Relaxed surfaces of Sr3V5O12 (Ia-3d)

Miller indices refer to the conventional cell with roughly a = 12.9 Å. A slab's termination, or an adsorbate's site, needn't be the most stable one. Unless it was free, the lattice is the bulk crystal's, which may come from another functional.

A (110) slab (48 O, 12 Sr and 20 V atoms, net moment 28 μB), relaxed in r2SCAN+U with the first 32 atoms held:
80
Lattice="11.0221 0 0 -3.6496 10.4003 0 0 0 24.392" pbc="T T F"
O 6.839 3.621 9.299
O 6.045 6.78 9.299
V 4.596 0.649 9.828
Sr 4.598 4.554 9.831
Sr 8.285 5.847 9.831
V -2.735 9.752 9.828
O 3.499 2.082 9.939
O -1.638 8.319 9.939
O 9.057 1.962 10.014
O 3.827 8.438 10.014
O 6.31 0.962 10.193
O 6.573 9.438 10.193
V 1.843 2.6 10.949
V 7.354 2.6 10.949
O 2.348 4.62 10.854
O -0.487 5.781 10.854
V 0.018 7.8 10.949
V 5.529 7.8 10.949
O 1.338 0.58 11.045
O 0.523 9.82 11.045
O 8.398 4.238 11.705
O 4.485 6.162 11.705
O 5.651 3.238 11.884
O 7.232 7.162 11.884
O 0.187 3.118 11.96
O 1.674 7.282 11.96
Sr 10.11 0.646 12.067
V -0.91 4.552 12.071
V 2.771 5.849 12.071
Sr 2.773 9.754 12.067
O 7.87 1.579 12.6
O 5.014 8.821 12.6
O 5.653 2.12 6.676
O 2.185 7.044 6.808
V 3.427 5.673 6.856
V 5.54 0.391 6.954
O 5.505 5.356 6.96
O 5.606 8.231 6.999
O 2.579 4.129 7.097
O 9.845 1.762 7.42
V 6.491 3.642 7.449
O 8.016 6.86 7.439
O 2.954 9.505 7.52
Sr 2.31 1.855 7.595
V 6.317 6.872 7.582
Sr -0.894 8.356 7.617
O 4.069 0.123 8.079
O -2.517 10.119 8.158
O -1.306 4.339 8.416
V 2.649 7.861 8.546
Sr 5.016 10.194 8.5
O 3.436 6.234 8.687
V 10.035 2.712 8.763
Sr 1.046 5.186 8.817
O 0.724 2.728 9.21
O 1.002 7.696 9.175
O 2.826 2.495 12.724
O -1.101 7.927 12.689
V 8.21 7.912 13.136
Sr -0.779 10.387 13.083
O 5.262 1.034 13.213
V 4.473 2.661 13.353
Sr 6.84 4.994 13.399
O -3.131 9.539 13.483
O -0.693 4.919 13.74
O 2.243 5.323 13.819
V 8.14 1.672 14.317
Sr 0.931 3.156 14.282
Sr 0.486 7.055 14.304
O 4.778 4.304 14.379
V 4.666 8.842 14.449
O 9.84 1.66 14.46
O 8.019 6.963 14.479
O 0.754 9.329 14.802
O 7.33 0.155 14.94
O 7.43 3.03 14.9
V 3.714 5.59 14.945
V 5.251 0.473 15.043
O 4.007 1.842 15.09
O 3.827 7.318 15.222

A (110) slab (48 O, 12 Sr and 20 V atoms, net moment 28 μB), relaxed in r2SCAN+U with the first 22 atoms held:
80
Lattice="11.0221 0 0 -3.6496 10.4003 0 0 0 24.392" pbc="T T F"
O 5.653 2.12 6.673
O 2.185 7.044 6.805
V 3.427 5.673 6.853
V 5.54 0.391 6.951
O 5.505 5.356 6.957
O 5.606 8.231 6.996
O 2.579 4.129 7.094
O 9.845 1.762 7.417
V 6.491 3.642 7.446
O 8.016 6.86 7.436
O 2.954 9.505 7.517
Sr 2.31 1.855 7.592
V 6.317 6.872 7.579
Sr -0.894 8.356 7.614
O 4.069 0.123 8.076
O -2.517 10.119 8.155
O -1.306 4.339 8.413
V 2.649 7.861 8.543
Sr 5.016 10.194 8.497
O 3.436 6.234 8.684
V 10.035 2.712 8.76
Sr 1.046 5.186 8.814
O 0.711 2.742 9.217
O 1.022 7.683 9.202
O 6.854 3.733 9.318
O 6.081 6.768 9.325
V 4.502 0.768 9.805
O 3.516 2.239 9.791
Sr 8.286 5.854 9.849
V -2.698 9.688 9.79
O -1.708 8.253 9.893
O 3.896 8.527 9.928
O 6.242 1.037 10.045
O 9.028 1.94 9.974
Sr 4.622 4.575 10.04
O 6.665 9.374 10.18
O 1.413 0.571 10.851
V 1.867 2.634 10.948
V 7.205 2.654 10.891
O 2.273 4.662 10.932
O -0.445 5.76 11.029
V 0.012 7.819 10.961
V 5.394 7.841 10.988
O 0.475 9.836 10.958
O 8.477 4.17 11.711
O 4.341 6.278 11.852
O 7.177 7.104 11.936
Sr 2.815 9.721 11.859
Sr 10.141 0.691 11.993
O 0.138 3.062 12.009
O 5.749 3.347 12.001
V -0.886 4.477 12.099
V 2.608 5.971 12.125
O 1.624 7.445 12.151
O 7.898 1.521 12.468
O 5.071 8.935 12.548
O -1.162 7.946 12.658
O 2.868 2.501 12.757
Sr -0.748 10.374 13.023
V 8.169 7.941 13.122
O 5.259 0.99 13.158
V 4.507 2.65 13.411
O -3.131 9.597 13.404
Sr 6.912 5.007 13.5
O -0.743 4.903 13.736
O 2.126 5.361 13.88
V 8.129 1.631 14.195
Sr 0.96 3.143 14.304
O 9.822 1.652 14.381
O 4.767 4.358 14.387
Sr 0.338 7.093 14.368
V 4.694 8.845 14.402
O 8.059 7.04 14.516
O 7.401 2.972 14.804
O 7.345 0.129 14.869
V 3.679 5.627 14.906
O 0.646 9.347 14.871
V 5.291 0.412 14.996
O 4.16 1.876 15.122
O 3.851 7.347 15.207

A (110) slab with H added as an adsorbate (1 H, 48 O, 12 Sr and 20 V atoms, net moment 27 μB), relaxed in r2SCAN+U with the first 22 atoms held:
81
Lattice="11.0221 0 0 -3.6496 10.4003 0 0 0 24.392" pbc="T T F"
O 5.653 2.12 6.673
O 2.185 7.044 6.805
V 3.427 5.673 6.853
V 5.54 0.391 6.951
O 5.505 5.356 6.957
O 5.606 8.231 6.996
O 2.579 4.129 7.094
O 9.845 1.762 7.417
V 6.491 3.642 7.446
O 8.016 6.86 7.436
O 2.954 9.505 7.517
Sr 2.31 1.855 7.592
V 6.317 6.872 7.579
Sr -0.894 8.356 7.614
O 4.069 0.123 8.076
O -2.517 10.119 8.155
O -1.306 4.339 8.413
V 2.649 7.861 8.543
Sr 5.016 10.194 8.497
O 3.436 6.234 8.684
V 10.035 2.712 8.76
Sr 1.046 5.186 8.814
O 0.709 2.741 9.233
O 1.019 7.675 9.195
O 6.842 3.733 9.322
O 6.079 6.769 9.323
V 4.498 0.771 9.8
O 3.515 2.244 9.812
Sr 8.281 5.853 9.843
V -2.699 9.689 9.79
O -1.714 8.25 9.889
O 3.895 8.529 9.918
O 6.242 1.037 10.032
O 9.023 1.943 9.975
Sr 4.616 4.585 10.053
O 6.663 9.381 10.183
O 1.413 0.574 10.852
V 7.204 2.643 10.887
V 0.006 7.81 10.949
O 0.474 9.821 10.924
V 1.871 2.637 10.99
O 2.27 4.662 10.958
O -0.453 5.76 11.016
V 5.393 7.845 10.988
O 8.465 4.168 11.708
Sr 2.817 9.72 11.83
O 4.326 6.293 11.851
O 7.167 7.098 11.934
Sr 10.151 0.7 11.987
O 0.129 3.076 12.024
O 5.754 3.334 12.029
V -0.899 4.487 12.094
V 2.599 5.983 12.143
O 1.612 7.457 12.151
O 7.887 1.517 12.477
O 5.065 8.937 12.548
O -1.177 7.941 12.638
O 2.847 2.487 12.893
Sr -0.77 10.363 12.963
O 5.185 0.934 13.131
V 8.159 7.944 13.114
V 4.55 2.653 13.43
O -3.146 9.598 13.386
Sr 6.915 5.029 13.496
O -0.782 4.933 13.728
O 2.098 5.402 13.901
V 8.203 1.627 14.195
Sr 0.913 3.192 14.333
O 4.753 4.431 14.358
Sr 0.299 7.121 14.376
V 4.656 8.87 14.387
O 9.886 1.716 14.466
O 8.062 7.05 14.515
O 7.308 0.103 14.9
V 5.345 0.343 14.948
V 3.656 5.667 14.92
O 0.542 9.386 14.901
O 7.289 3.045 15.002
O 4.625 2.002 15.224
O 3.837 7.383 15.233
H 6.492 2.845 15.524

A (110) slab with H added as an adsorbate (1 H, 48 O, 12 Sr and 20 V atoms, net moment 29 μB), relaxed in r2SCAN+U with the first 22 atoms held:
81
Lattice="11.0221 0 0 -3.6496 10.4003 0 0 0 24.392" pbc="T T F"
O 5.653 2.12 6.673
O 2.185 7.044 6.805
V 3.427 5.673 6.853
V 5.54 0.391 6.951
O 5.505 5.356 6.957
O 5.606 8.231 6.996
O 2.579 4.129 7.094
O 9.845 1.762 7.417
V 6.491 3.642 7.446
O 8.016 6.86 7.436
O 2.954 9.505 7.517
Sr 2.31 1.855 7.592
V 6.317 6.872 7.579
Sr -0.894 8.356 7.614
O 4.069 0.123 8.076
O -2.517 10.119 8.155
O -1.306 4.339 8.413
V 2.649 7.861 8.543
Sr 5.016 10.194 8.497
O 3.436 6.234 8.684
V 10.035 2.712 8.76
Sr 1.046 5.186 8.814
O 0.709 2.741 9.231
O 1.02 7.676 9.197
O 6.843 3.731 9.322
O 6.078 6.77 9.323
V 4.497 0.769 9.802
O 3.512 2.241 9.811
Sr 8.282 5.849 9.838
V -2.701 9.691 9.79
O -1.714 8.253 9.892
O 3.896 8.527 9.921
O 6.24 1.036 10.031
O 9.023 1.943 9.971
Sr 4.616 4.578 10.045
O 6.661 9.382 10.18
O 1.411 0.575 10.854
V 7.199 2.637 10.898
O 0.474 9.82 10.928
V 1.869 2.636 10.989
O 2.273 4.662 10.954
O -0.456 5.761 11.014
V 0.006 7.811 10.953
V 5.395 7.842 10.986
O 8.46 4.173 11.714
Sr 2.824 9.73 11.833
O 4.34 6.283 11.859
O 7.17 7.105 11.915
Sr 10.141 0.708 11.991
O 0.126 3.083 12.019
O 5.738 3.329 12.025
V -0.903 4.492 12.097
V 2.603 5.981 12.137
O 1.619 7.457 12.152
O 7.883 1.525 12.458
O 5.069 8.935 12.545
O -1.179 7.934 12.649
O 2.843 2.484 12.895
Sr -0.776 10.359 12.964
O 5.177 0.929 13.134
V 8.152 7.944 13.109
V 4.538 2.644 13.44
O -3.15 9.597 13.38
Sr 6.871 5.045 13.46
O -0.774 4.942 13.728
O 2.102 5.389 13.887
V 8.174 1.637 14.199
Sr 0.892 3.181 14.333
O 9.873 1.723 14.438
O 4.745 4.414 14.384
Sr 0.32 7.12 14.373
V 4.665 8.853 14.388
O 8.014 7.054 14.506
O 7.299 0.1 14.841
V 3.646 5.659 14.918
O 0.521 9.383 14.916
V 5.335 0.33 14.95
O 7.306 3.099 14.987
O 4.605 1.985 15.226
O 3.804 7.38 15.224
H 6.549 2.934 15.57

A (110) slab with H added as an adsorbate (1 H, 48 O, 12 Sr and 20 V atoms, net moment 29 μB), relaxed in r2SCAN+U with the first 22 atoms held:
81
Lattice="11.0221 0 0 -3.6496 10.4003 0 0 0 24.392" pbc="T T F"
O 5.653 2.12 6.673
O 2.185 7.044 6.805
V 3.427 5.673 6.853
V 5.54 0.391 6.951
O 5.505 5.356 6.957
O 5.606 8.231 6.996
O 2.579 4.129 7.094
O 9.845 1.762 7.417
V 6.491 3.642 7.446
O 8.016 6.86 7.436
O 2.954 9.505 7.517
Sr 2.31 1.855 7.592
V 6.317 6.872 7.579
Sr -0.894 8.356 7.614
O 4.069 0.123 8.076
O -2.517 10.119 8.155
O -1.306 4.339 8.413
V 2.649 7.861 8.543
Sr 5.016 10.194 8.497
O 3.436 6.234 8.684
V 10.035 2.712 8.76
Sr 1.046 5.186 8.814
O 0.709 2.746 9.213
O 1.026 7.682 9.21
O 6.874 3.747 9.303
O 6.088 6.772 9.331
V 4.498 0.779 9.795
O 3.508 2.247 9.79
V -2.704 9.689 9.792
Sr 8.298 5.851 9.851
O -1.705 8.255 9.899
O 3.905 8.52 9.932
O 6.242 1.049 10.024
O 9.035 1.935 9.981
Sr 4.633 4.569 10.024
O 6.658 9.378 10.196
O 1.404 0.578 10.85
V 7.212 2.661 10.878
O 2.279 4.666 10.928
V 1.871 2.636 10.957
V 0.018 7.827 10.97
V 5.399 7.841 10.999
O 0.479 9.844 10.952
O -0.437 5.763 11.069
O 8.477 4.163 11.723
Sr 2.826 9.746 11.815
O 5.77 3.359 11.939
O 4.363 6.264 11.864
Sr 10.127 0.694 12.012
O 0.128 3.054 12.004
O 7.195 7.126 11.96
V -0.886 4.463 12.122
V 2.616 5.974 12.111
O 1.634 7.468 12.189
O 7.862 1.487 12.482
O 5.043 8.923 12.573
O -1.14 7.978 12.682
O 2.774 2.438 12.772
Sr 2.866 0.027 12.97
V 8.188 7.951 13.15
O 5.214 0.884 13.245
V 4.538 2.672 13.388
O -3.13 9.601 13.439
Sr 6.883 5.017 13.476
O -0.74 4.873 13.768
O 2.134 5.332 13.852
V 8.076 1.613 14.211
Sr 1.024 3.077 14.313
Sr 0.335 6.999 14.308
O 9.766 1.645 14.401
V 4.591 8.849 14.408
O 4.767 4.327 14.454
O 8.098 7.031 14.534
O 7.322 2.962 14.787
V 3.658 5.605 14.906
O 7.295 0.142 14.956
V 5.201 0.533 15.091
O 3.893 1.732 15.22
O 3.75 7.341 15.2
O 0.447 9.286 15.272
H -0.212 9.482 15.949

A (110) slab with H added as an adsorbate (1 H, 48 O, 12 Sr and 20 V atoms, net moment 29 μB), relaxed in r2SCAN+U with the first 22 atoms held:
81
Lattice="11.0221 0 0 -3.6496 10.4003 0 0 0 24.392" pbc="T T F"
O 5.653 2.12 6.673
O 2.185 7.044 6.805
V 3.427 5.673 6.853
V 5.54 0.391 6.951
O 5.505 5.356 6.957
O 5.606 8.231 6.996
O 2.579 4.129 7.094
O 9.845 1.762 7.417
V 6.491 3.642 7.446
O 8.016 6.86 7.436
O 2.954 9.505 7.517
Sr 2.31 1.855 7.592
V 6.317 6.872 7.579
Sr -0.894 8.356 7.614
O 4.069 0.123 8.076
O -2.517 10.119 8.155
O -1.306 4.339 8.413
V 2.649 7.861 8.543
Sr 5.016 10.194 8.497
O 3.436 6.234 8.684
V 10.035 2.712 8.76
Sr 1.046 5.186 8.814
O 0.708 2.747 9.205
O 1.029 7.686 9.217
O 6.881 3.744 9.305
O 6.091 6.767 9.331
V 4.496 0.774 9.8
O 3.512 2.248 9.78
V -2.703 9.689 9.793
Sr 8.302 5.848 9.864
O -1.701 8.255 9.905
O 3.905 8.521 9.932
O 6.241 1.048 10.033
O 9.036 1.934 9.983
Sr 4.638 4.573 10.017
O 6.659 9.375 10.195
O 1.402 0.584 10.845
V 1.869 2.64 10.93
V 7.221 2.658 10.875
O 2.28 4.671 10.914
V 0.019 7.831 10.983
V 5.403 7.835 10.993
O 0.481 9.852 10.971
O -0.428 5.76 11.077
O 8.496 4.154 11.741
Sr 2.83 9.735 11.827
O 5.774 3.374 11.939
O 4.356 6.264 11.859
Sr 10.131 0.695 12.014
O 0.143 3.052 12.018
O 7.204 7.104 11.962
V -0.866 4.465 12.141
V 2.615 5.97 12.106
O 1.641 7.467 12.195
O 7.856 1.477 12.476
O 5.06 8.914 12.563
O 2.785 2.453 12.705
O -1.132 7.974 12.708
Sr 2.868 0.039 13.002
O 5.228 0.932 13.245
V 8.187 7.941 13.152
V 4.519 2.72 13.335
O -3.135 9.593 13.432
Sr 6.938 4.98 13.521
O -0.726 4.885 13.783
O 2.149 5.32 13.845
V 8.053 1.556 14.209
Sr 1.093 3.046 14.323
Sr 0.38 7.028 14.337
O 9.737 1.621 14.413
V 4.652 8.797 14.407
O 4.784 4.309 14.453
O 8.072 7.033 14.543
O 7.247 2.866 14.821
O 7.29 0.052 14.9
V 3.669 5.589 14.908
V 5.204 0.654 15.051
O 3.699 1.673 15.109
O 3.766 7.316 15.207
O 0.531 9.323 15.277
H -0.204 9.592 15.842

A (110) slab with H added as an adsorbate (1 H, 48 O, 12 Sr and 20 V atoms, net moment 27 μB), relaxed in r2SCAN+U with the first 22 atoms held:
81
Lattice="11.0221 0 0 -3.6496 10.4003 0 0 0 24.392" pbc="T T F"
O 5.653 2.12 6.673
O 2.185 7.044 6.805
V 3.427 5.673 6.853
V 5.54 0.391 6.951
O 5.505 5.356 6.957
O 5.606 8.231 6.996
O 2.579 4.129 7.094
O 9.845 1.762 7.417
V 6.491 3.642 7.446
O 8.016 6.86 7.436
O 2.954 9.505 7.517
Sr 2.31 1.855 7.592
V 6.317 6.872 7.579
Sr -0.894 8.356 7.614
O 4.069 0.123 8.076
O -2.517 10.119 8.155
O -1.306 4.339 8.413
V 2.649 7.861 8.543
Sr 5.016 10.194 8.497
O 3.436 6.234 8.684
V 10.035 2.712 8.76
Sr 1.046 5.186 8.814
O 0.71 2.741 9.219
O 1.027 7.685 9.209
O 6.853 3.733 9.317
O 6.079 6.768 9.324
V 4.504 0.771 9.801
O 3.524 2.248 9.784
V -2.692 9.694 9.792
Sr 8.286 5.86 9.854
O -1.706 8.255 9.893
O 3.906 8.523 9.929
O 6.249 1.036 10.037
O 9.026 1.936 9.972
Sr 4.622 4.58 10.048
O 6.673 9.373 10.204
O 1.427 0.578 10.843
V 1.877 2.636 10.945
V 7.211 2.65 10.881
O 2.267 4.664 10.933
O -0.447 5.771 11.035
V -0.004 7.826 10.976
V 5.399 7.826 10.995
O 0.488 9.842 10.953
O 8.485 4.156 11.695
Sr 2.825 9.719 11.841
O 4.326 6.281 11.861
O 7.135 7.045 11.943
Sr 10.15 0.719 11.989
O 0.154 3.067 12.008
O 5.763 3.342 12.001
V -0.882 4.478 12.093
V 2.591 5.977 12.126
O 1.617 7.454 12.151
O 7.904 1.52 12.474
O 5.092 8.926 12.571
O -1.166 7.976 12.662
O 2.891 2.506 12.75
Sr -0.711 10.366 13.033
V 8.082 8.055 13.057
O 5.288 0.982 13.173
V 4.526 2.64 13.413
O -3.074 9.719 13.427
Sr 6.937 4.981 13.479
O -0.761 4.892 13.735
O 2.127 5.385 13.899
V 8.134 1.636 14.2
Sr 0.976 3.142 14.293
O 9.823 1.675 14.39
O 4.789 4.35 14.384
Sr 0.267 7.097 14.353
V 4.665 8.847 14.403
O 8.169 7.007 14.667
O 7.395 2.97 14.812
O 7.365 0.131 14.891
V 3.702 5.615 14.892
O 0.667 9.338 14.919
V 5.304 0.407 15.013
O 4.165 1.869 15.122
O 3.991 7.311 15.262
H 7.668 7.42 15.378

A (110) slab with H added as an adsorbate (1 H, 48 O, 12 Sr and 20 V atoms, net moment 27 μB), relaxed in r2SCAN+U with the first 22 atoms held:
81
Lattice="11.0221 0 0 -3.6496 10.4003 0 0 0 24.392" pbc="T T F"
O 5.653 2.12 6.673
O 2.185 7.044 6.805
V 3.427 5.673 6.853
V 5.54 0.391 6.951
O 5.505 5.356 6.957
O 5.606 8.231 6.996
O 2.579 4.129 7.094
O 9.845 1.762 7.417
V 6.491 3.642 7.446
O 8.016 6.86 7.436
O 2.954 9.505 7.517
Sr 2.31 1.855 7.592
V 6.317 6.872 7.579
Sr -0.894 8.356 7.614
O 4.069 0.123 8.076
O -2.517 10.119 8.155
O -1.306 4.339 8.413
V 2.649 7.861 8.543
Sr 5.016 10.194 8.497
O 3.436 6.234 8.684
V 10.035 2.712 8.76
Sr 1.046 5.186 8.814
O 0.708 2.741 9.223
O 1.024 7.686 9.206
O 6.864 3.732 9.318
O 6.085 6.767 9.323
V 4.491 0.766 9.805
O 3.505 2.235 9.793
V -2.701 9.691 9.793
Sr 8.294 5.848 9.856
O -1.711 8.255 9.901
O 3.905 8.523 9.924
O 6.235 1.042 10.033
O 9.028 1.943 9.977
Sr 4.628 4.555 10.01
O 6.66 9.382 10.184
O 1.408 0.574 10.855
V 7.207 2.652 10.891
O 2.291 4.655 10.889
V 1.862 2.634 10.963
O -0.439 5.752 11.047
V 0.006 7.817 10.971
V 5.404 7.833 10.978
O 0.467 9.836 10.957
O 8.472 4.17 11.738
O 4.38 6.26 11.814
Sr 2.82 9.734 11.836
O 7.188 7.102 11.914
Sr 10.146 0.698 12.006
O 0.138 3.075 12.043
O 5.739 3.335 12.006
V 2.631 5.998 12.041
V -0.889 4.484 12.133
O 1.65 7.471 12.125
O 7.887 1.497 12.454
O 5.056 8.905 12.551
O -1.157 7.916 12.7
O 2.85 2.482 12.779
Sr -0.758 10.353 13.026
O 5.239 0.968 13.149
V 8.161 7.929 13.125
V 4.496 2.633 13.408
O -3.137 9.588 13.388
Sr 6.846 5.021 13.486
O 2.119 5.317 13.713
O -0.754 4.926 13.764
V 8.1 1.615 14.182
O 9.785 1.67 14.388
Sr 0.956 3.179 14.385
O 4.667 4.401 14.388
Sr 0.419 7.084 14.377
V 4.618 8.769 14.385
O 7.962 7.042 14.516
O 7.327 2.944 14.765
O 7.339 0.09 14.851
O 0.636 9.347 14.886
V 5.297 0.4 14.987
V 3.485 5.513 14.95
O 4.216 1.888 15.13
O 3.691 7.228 15.091
H 2.413 4.849 16.127

A (110) slab with H added as an adsorbate (1 H, 48 O, 12 Sr and 20 V atoms, net moment 29 μB), relaxed in r2SCAN+U with the first 22 atoms held:
81
Lattice="11.0221 0 0 -3.6496 10.4003 0 0 0 24.392" pbc="T T F"
O 5.653 2.12 6.673
O 2.185 7.044 6.805
V 3.427 5.673 6.853
V 5.54 0.391 6.951
O 5.505 5.356 6.957
O 5.606 8.231 6.996
O 2.579 4.129 7.094
O 9.845 1.762 7.417
V 6.491 3.642 7.446
O 8.016 6.86 7.436
O 2.954 9.505 7.517
Sr 2.31 1.855 7.592
V 6.317 6.872 7.579
Sr -0.894 8.356 7.614
O 4.069 0.123 8.076
O -2.517 10.119 8.155
O -1.306 4.339 8.413
V 2.649 7.861 8.543
Sr 5.016 10.194 8.497
O 3.436 6.234 8.684
V 10.035 2.712 8.76
Sr 1.046 5.186 8.814
O 0.709 2.742 9.218
O 1.025 7.687 9.208
O 6.866 3.743 9.3
O 6.08 6.768 9.327
V 4.497 0.765 9.807
O 3.511 2.236 9.806
Sr 8.291 5.856 9.842
V -2.701 9.687 9.791
O -1.702 8.254 9.897
O 3.894 8.524 9.937
O 6.238 1.038 10.045
O 9.029 1.936 9.976
Sr 4.626 4.571 10.022
O 6.66 9.372 10.183
O 1.409 0.567 10.855
V 7.208 2.659 10.868
O 2.281 4.654 10.948
V 1.873 2.62 10.975
O -0.442 5.764 11.034
V 0.017 7.823 10.973
V 5.393 7.836 10.987
O 0.483 9.845 10.984
O 8.469 4.172 11.706
O 5.766 3.376 11.934
O 4.36 6.262 11.877
O 7.185 7.107 11.935
Sr 2.814 9.74 11.87
Sr 10.135 0.692 11.99
O 0.118 3.061 11.993
V -0.894 4.478 12.096
V 2.615 5.967 12.128
O 1.633 7.447 12.17
O 7.872 1.504 12.462
O 5.071 8.933 12.545
O -1.157 7.945 12.682
O 2.771 2.416 12.823
Sr -0.748 10.38 13.035
V 8.168 7.94 13.129
O 5.248 0.968 13.306
V 4.555 2.71 13.364
O -3.141 9.592 13.413
Sr 6.901 5.009 13.481
O -0.755 4.894 13.739
O 2.149 5.354 13.888
V 8.082 1.598 14.187
Sr 0.957 3.115 14.281
O 9.769 1.63 14.385
Sr 0.34 7.044 14.358
V 4.735 8.824 14.402
O 4.786 4.305 14.497
O 8.03 7.034 14.52
O 7.338 2.934 14.797
O 7.331 0.074 14.884
V 3.693 5.617 14.923
O 0.702 9.273 15.008
V 5.315 0.317 15.082
O 3.892 7.329 15.223
O 3.963 1.762 15.331
H 4.102 2.357 16.074

A (110) slab (48 O, 12 Sr and 20 V atoms, net moment 28 μB), relaxed in r2SCAN+U with the first 22 atoms held:
80
Lattice="11.0221 0 0 -3.6496 10.4003 0 0 0 24.392" pbc="T T F"
O 5.653 2.12 6.673
O 2.185 7.044 6.805
V 3.427 5.673 6.853
V 5.54 0.391 6.951
O 5.505 5.356 6.957
O 5.606 8.231 6.996
O 2.579 4.129 7.094
O 9.845 1.762 7.417
V 6.491 3.642 7.446
O 8.016 6.86 7.436
O 2.954 9.505 7.517
Sr 2.31 1.855 7.592
V 6.317 6.872 7.579
Sr -0.894 8.356 7.614
O 4.069 0.123 8.076
O -2.517 10.119 8.155
O -1.306 4.339 8.413
V 2.649 7.861 8.543
Sr 5.016 10.194 8.497
O 3.436 6.234 8.684
V 10.035 2.712 8.76
Sr 1.046 5.186 8.814
O 0.708 2.743 9.224
O 1.024 7.684 9.205
O 6.866 3.745 9.301
O 6.081 6.771 9.326
V 4.499 0.769 9.801
O 3.509 2.235 9.811
Sr 8.291 5.854 9.841
V -2.705 9.689 9.792
O -1.706 8.257 9.898
O 3.899 8.521 9.934
O 6.24 1.039 10.038
O 9.028 1.939 9.976
Sr 4.624 4.569 10.016
O 6.657 9.377 10.187
O 1.404 0.572 10.856
V 7.205 2.66 10.871
O 2.282 4.65 10.947
V 1.872 2.624 10.991
O -0.446 5.758 11.033
V 0.014 7.815 10.966
V 5.397 7.839 10.996
O 0.484 9.837 10.963
O 8.465 4.174 11.713
Sr 2.816 9.717 11.839
O 5.754 3.368 11.933
O 4.365 6.257 11.869
O 7.186 7.119 11.928
Sr 10.125 0.692 12.001
O 0.114 3.061 12.01
V -0.898 4.478 12.103
V 2.623 5.96 12.13
O 1.634 7.436 12.158
O 7.862 1.501 12.458
O 5.053 8.928 12.566
O -1.154 7.945 12.677
O 2.774 2.422 12.865
Sr -0.774 10.388 12.977
V 8.171 7.947 13.126
O 5.257 0.942 13.249
V 4.564 2.709 13.389
O -3.133 9.601 13.405
Sr 6.866 5.045 13.459
O -0.752 4.908 13.741
O 2.137 5.35 13.882
V 8.064 1.629 14.184
Sr 0.942 3.121 14.31
Sr 0.354 7.05 14.344
O 9.752 1.63 14.391
V 4.634 8.869 14.415
O 4.769 4.333 14.463
O 8.034 7.044 14.515
O 7.352 2.996 14.753
O 7.258 0.149 14.9
V 3.672 5.626 14.927
O 0.72 9.321 14.912
V 5.186 0.426 15.018
O 3.812 7.354 15.211
O 4.143 1.704 15.377
